Relaxed structures: AlSiTe

In AlSiTe, a fraction x of the Te atoms was replaced by S. Every composition used one cell of 12 atoms with 4 of these sites, and the atoms and the lattice relaxed.

AlSiTe (C2/m), relaxed in rVV10 (our DFT code):
{"group": "C2/m", "cell": {"a": 6.998, "b": 4.047, "c": 12.011, "beta": 101.15}, "sites": [["Al", "4i", 0.2465, 0, 0.7393], ["Si", "4i", 0.1772, 0, 0.5314], ["Te", "4i", 0.117, 0.5, 0.8509]]}

AlSiTe (C2/m), relaxed in LDA (GPAW):
{"group": "C2/m", "cell": {"a": 6.837, "b": 3.955, "c": 11.743, "beta": 101.13}, "sites": [["Al", "4i", 0.2471, 0, 0.7414], ["Si", "4i", 0.1772, 0, 0.5316], ["Te", "4i", 0.1182, 0.5, 0.8544]]}

AlSiTe (C2/m), relaxed in optPBE-vdW (VASP):
{"group": "C2/m", "cell": {"a": 6.994, "b": 4.044, "c": 12.193, "beta": 100.99}, "sites": [["Al", "4i", 0.2453, 0, 0.7358], ["Si", "4i", 0.177, 0, 0.531], ["Te", "4i", 0.1153, 0.5, 0.8455]]}

Al4Si4Te3S (Pm), relaxed in rVV10 (our DFT code):
{"group": "Pm", "cell": {"a": 6.86, "b": 3.974, "c": 11.883, "beta": 100.91}, "sites": [["Al", "1a", 0.2343, 0, 0.7466], ["Al", "1a", 0.7528, 0, 0.2588], ["Al", "1b", 0.2548, 0.5, 0.2633], ["Al", "1b", 0.765, 0.5, 0.7452], ["S", "1b", 0.1076, 0.5, 0.8235], ["Si", "1a", 0.1761, 0, 0.5368], ["Si", "1a", 0.8219, 0, 0.4685], ["Si", "1b", 0.324, 0.5, 0.4736], ["Si", "1b", 0.6798, 0.5, 0.5357], ["Te", "1a", 0.3793, 0, 0.1455], ["Te", "1a", 0.6195, 0, 0.8573], ["Te", "1b", 0.885, 0.5, 0.1452]]}

Al2Si2TeS (P2/m), relaxed in rVV10 (our DFT code):
{"group": "P2/m", "cell": {"a": 6.698, "b": 3.905, "c": 11.814, "beta": 104.54}, "sites": [["Al", "2m", 0.2685, 0, 0.7488], ["Al", "2n", 0.2094, 0.5, 0.2518], ["S", "2n", 0.1476, 0.5, 0.8269], ["Si", "2m", 0.1826, 0, 0.5351], ["Si", "2n", 0.3177, 0.5, 0.4659], ["Te", "2m", 0.3319, 0, 0.1303]]}

Al2Si2TeS (P2/m), relaxed in LDA (GPAW):
{"group": "P2/m", "cell": {"a": 6.561, "b": 3.826, "c": 11.561, "beta": 103.77}, "sites": [["Al", "2m", 0.2637, 0, 0.7511], ["Al", "2n", 0.2141, 0.5, 0.2508], ["S", "2n", 0.1424, 0.5, 0.8313], ["Si", "2m", 0.1819, 0, 0.5362], ["Si", "2n", 0.318, 0.5, 0.466], ["Te", "2m", 0.3391, 0, 0.1289]]}

Al2Si2TeS (P2/m), relaxed in optPBE-vdW (VASP):
{"group": "P2/m", "cell": {"a": 6.692, "b": 3.9, "c": 12.044, "beta": 105.06}, "sites": [["Al", "2m", 0.2726, 0, 0.7447], ["Al", "2n", 0.2054, 0.5, 0.2555], ["S", "2n", 0.1532, 0.5, 0.8219], ["Si", "2m", 0.1833, 0, 0.5345], ["Si", "2n", 0.3171, 0.5, 0.4662], ["Te", "2m", 0.326, 0, 0.1361]]}

Al4Si4TeS3 (Pm), relaxed in rVV10 (our DFT code):
{"group": "Pm", "cell": {"a": 6.593, "b": 3.823, "c": 11.448, "beta": 101.0}, "sites": [["Al", "1a", 0.2528, 0, 0.7569], ["Al", "1a", 0.7365, 0, 0.2502], ["Al", "1b", 0.2601, 0.5, 0.2488], ["Al", "1b", 0.7538, 0.5, 0.7583], ["S", "1a", 0.387, 0, 0.1644], ["S", "1a", 0.6129, 0, 0.8402], ["S", "1b", 0.1161, 0.5, 0.8413], ["Si", "1a", 0.1805, 0, 0.5391], ["Si", "1a", 0.8224, 0, 0.4676], ["Si", "1b", 0.3233, 0.5, 0.4667], ["Si", "1b", 0.6811, 0.5, 0.5411], ["Te", "1b", 0.8735, 0.5, 0.1254]]}

AlSiS (C2/m), relaxed in r2SCAN+rVV10 (our DFT code):
{"group": "C2/m", "cell": {"a": 6.404, "b": 3.701, "c": 11.059, "beta": 101.11}, "sites": [["Al", "4i", 0.2455, 0.5, 0.2369], ["S", "4i", 0.1174, 0.5, 0.8516], ["Si", "4i", 0.1799, 0, 0.5395]]}

AlSiS (C2/m), relaxed in rVV10 (our DFT code):
{"group": "C2/m", "cell": {"a": 6.476, "b": 3.743, "c": 11.052, "beta": 101.25}, "sites": [["Al", "4i", 0.2449, 0.5, 0.2352], ["S", "4i", 0.1183, 0.5, 0.8542], ["Si", "4i", 0.1798, 0, 0.5394]]}

AlSiS (C2/m), relaxed in optPBE-vdW (VASP):
{"group": "C2/m", "cell": {"a": 6.466, "b": 3.737, "c": 11.204, "beta": 101.08}, "sites": [["Al", "4i", 0.2461, 0.5, 0.2387], ["S", "4i", 0.1168, 0.5, 0.8499], ["Si", "4i", 0.1797, 0, 0.539]]}

AlSiS (C2/m), relaxed in LDA (CP2K):
{"group": "C2/m", "cell": {"a": 6.331, "b": 3.661, "c": 10.856, "beta": 101.18}, "sites": [["Al", "4i", 0.2445, 0.5, 0.234], ["S", "4i", 0.1195, 0.5, 0.8579], ["Si", "4i", 0.1801, 0, 0.5402]]}
